Relaxed structures: Im-3m W(110) on I4/mmm Ba4Sb2O(001)

12 cells of W(110) on 3 of Ba4Sb2O(001), with [1-1-1] along [010]; the film is strained by +1.8% and −4.0% in the plane and +0.9% along its normal. The learned potential PET-MAD placed the film on the substrate, for up to three pairs of terminations. DFT then relaxed up to 6 Å on each side of the interface, with the rest of the substrate held and the rest of the film rigid, and the same atoms of each slab alone.

The interface (Ba36O9Sb18W72), relaxed in r2SCAN+rVV10:
135
Lattice="5.2513 0 0 0 15.7538 0 0 0 51.2" pbc="T T F"
Ba 0 0.003 6.654
Ba 0 5.254 6.654
Ba 0 10.506 6.654
Sb 2.627 2.626 7.221
Sb 2.627 7.878 7.221
Sb 2.627 13.129 7.221
O 0.005 0.003 9.29
O 0.005 5.254 9.29
O 0.005 10.505 9.29
Ba 2.623 0 9.638
Ba 0.003 2.629 9.641
Ba 2.623 5.251 9.638
Ba 0.003 7.88 9.641
Ba 2.623 10.502 9.638
Ba 0.003 13.131 9.641
Sb 2.626 2.626 12.275
Sb 2.626 7.877 12.275
Sb 2.626 13.128 12.275
Ba 0 0 12.875
Ba 0 5.251 12.875
Ba 0 10.502 12.875
Ba 2.626 2.626 15.774
Ba 2.626 7.877 15.774
Ba 2.626 13.128 15.774
Sb 0 0 16.374
Sb 0 5.251 16.374
Sb 0 10.502 16.374
Ba 2.626 0 18.882
Ba 0 2.626 18.882
O 2.626 2.626 18.882
Ba 2.626 5.251 18.882
Ba 0 7.877 18.882
O 2.626 7.877 18.882
Ba 2.626 10.502 18.882
Ba 0 13.128 18.882
O 2.626 13.128 18.882
Sb 0 0 21.391
Sb 0 5.251 21.391
Sb 0 10.502 21.391
Ba 2.626 2.626 21.991
Ba 2.626 7.877 21.991
Ba 2.626 13.128 21.991
Ba 0 0 24.89
Ba 0 5.251 24.89
Ba 0 10.502 24.89
Sb 2.626 2.626 25.49
Sb 2.626 7.877 25.49
Sb 2.626 13.128 25.49
O 5.248 5.263 27.588
O 0.002 15.734 27.634
O 5.245 10.515 27.703
Ba 0.003 2.634 27.812
Ba 5.244 7.856 27.858
Ba 2.626 0.015 27.964
Ba 2.627 5.231 27.952
Ba 2.612 10.495 27.982
Ba 5.25 13.138 27.964
Sb 2.649 2.713 30.604
Ba 0.038 5.185 30.647
Ba 0.019 0.256 30.68
Ba 5.157 10.266 30.718
Sb 2.635 7.767 30.77
Sb 2.502 13.238 30.924
W 2.362 1.474 33.328
W 3.274 4.067 33.353
W 1.478 6.738 33.371
W 4.127 6.752 33.374
W 2.425 9.327 33.358
W 3.301 11.94 33.377
W 0.65 11.992 33.429
W 1.507 14.588 33.392
W 4.151 14.561 33.421
W 4.987 1.481 33.5
W 0.644 4.067 33.482
W 5.054 9.331 33.531
W 3.251 0.141 35.629
W 0.637 0.153 35.626
W 1.518 2.78 35.628
W 4.122 2.767 35.628
W 2.401 5.408 35.615
W 5.018 5.401 35.61
W 0.654 8.026 35.628
W 3.27 8.016 35.623
W 1.542 10.666 35.638
W 4.152 10.654 35.645
W 2.397 13.28 35.623
W 5.02 13.275 35.623
W 2.391 1.461 37.884
W 5.017 1.462 37.884
W 0.639 4.091 37.878
W 3.266 4.092 37.882
W 1.52 6.709 37.882
W 4.147 6.713 37.882
W 2.395 9.338 37.883
W 5.022 9.34 37.886
W 0.649 11.967 37.885
W 3.276 11.968 37.887
W 1.515 14.591 37.883
W 4.143 14.593 37.882
W 0.644 0.15 40.138
W 3.27 0.15 40.138
W 1.519 2.776 40.138
W 4.145 2.776 40.138
W 2.395 5.401 40.138
W 5.02 5.401 40.138
W 0.644 8.027 40.138
W 3.27 8.027 40.138
W 1.519 10.652 40.138
W 4.145 10.652 40.138
W 2.395 13.278 40.138
W 5.02 13.278 40.138
W 2.397 1.461 42.384
W 5.022 1.461 42.384
W 0.646 4.087 42.384
W 3.272 4.087 42.384
W 1.521 6.712 42.384
W 4.147 6.712 42.384
W 2.397 9.338 42.384
W 5.022 9.338 42.384
W 0.646 11.964 42.384
W 3.272 11.964 42.384
W 1.521 14.589 42.384
W 4.147 14.589 42.384
W 0.646 0.145 44.555
W 3.272 0.145 44.555
W 1.522 2.77 44.555
W 4.147 2.77 44.555
W 2.397 5.396 44.555
W 5.022 5.396 44.555
W 0.646 8.021 44.555
W 3.272 8.021 44.555
W 1.522 10.647 44.555
W 4.147 10.647 44.555
W 2.397 13.273 44.555
W 5.022 13.273 44.555

The strained slab of Im-3m W(110) alone (W72), relaxed in r2SCAN+rVV10:
72
Lattice="5.2513 0 0 0 15.7538 0 0 0 25.6" pbc="T T F"
W 2.382 1.462 7.222
W 5.008 1.462 7.222
W 0.632 4.088 7.222
W 3.257 4.088 7.222
W 1.507 6.714 7.222
W 4.133 6.714 7.222
W 2.382 9.339 7.222
W 5.008 9.339 7.222
W 0.632 11.965 7.222
W 3.258 11.965 7.222
W 1.507 14.591 7.222
W 4.132 14.591 7.222
W 0.63 0.151 9.411
W 3.256 0.151 9.411
W 1.506 2.777 9.411
W 4.131 2.777 9.411
W 2.381 5.403 9.411
W 5.007 5.403 9.411
W 0.631 8.028 9.411
W 3.256 8.028 9.411
W 1.506 10.654 9.411
W 4.131 10.654 9.411
W 2.381 13.279 9.411
W 5.007 13.279 9.411
W 2.38 1.465 11.675
W 5.006 1.465 11.675
W 0.63 4.091 11.675
W 3.256 4.09 11.675
W 1.505 6.716 11.675
W 4.131 6.716 11.675
W 2.38 9.342 11.675
W 5.006 9.342 11.675
W 0.63 11.967 11.675
W 3.256 11.967 11.675
W 1.505 14.593 11.675
W 4.131 14.593 11.675
W 0.63 0.152 13.929
W 3.255 0.152 13.929
W 1.505 2.778 13.929
W 4.13 2.778 13.929
W 2.38 5.404 13.929
W 5.006 5.404 13.929
W 0.63 8.029 13.929
W 3.255 8.029 13.929
W 1.505 10.655 13.929
W 4.13 10.655 13.929
W 2.38 13.281 13.929
W 5.006 13.281 13.929
W 2.382 1.464 16.174
W 5.008 1.464 16.174
W 0.632 4.09 16.174
W 3.257 4.09 16.174
W 1.507 6.715 16.174
W 4.132 6.715 16.174
W 2.382 9.341 16.174
W 5.008 9.341 16.174
W 0.632 11.966 16.174
W 3.257 11.966 16.174
W 1.507 14.592 16.174
W 4.132 14.592 16.174
W 0.632 0.147 18.346
W 3.258 0.147 18.346
W 1.507 2.773 18.346
W 4.133 2.773 18.346
W 2.382 5.398 18.346
W 5.008 5.398 18.346
W 0.632 8.024 18.346
W 3.258 8.024 18.346
W 1.507 10.65 18.346
W 4.133 10.65 18.346
W 2.382 13.275 18.346
W 5.008 13.275 18.346
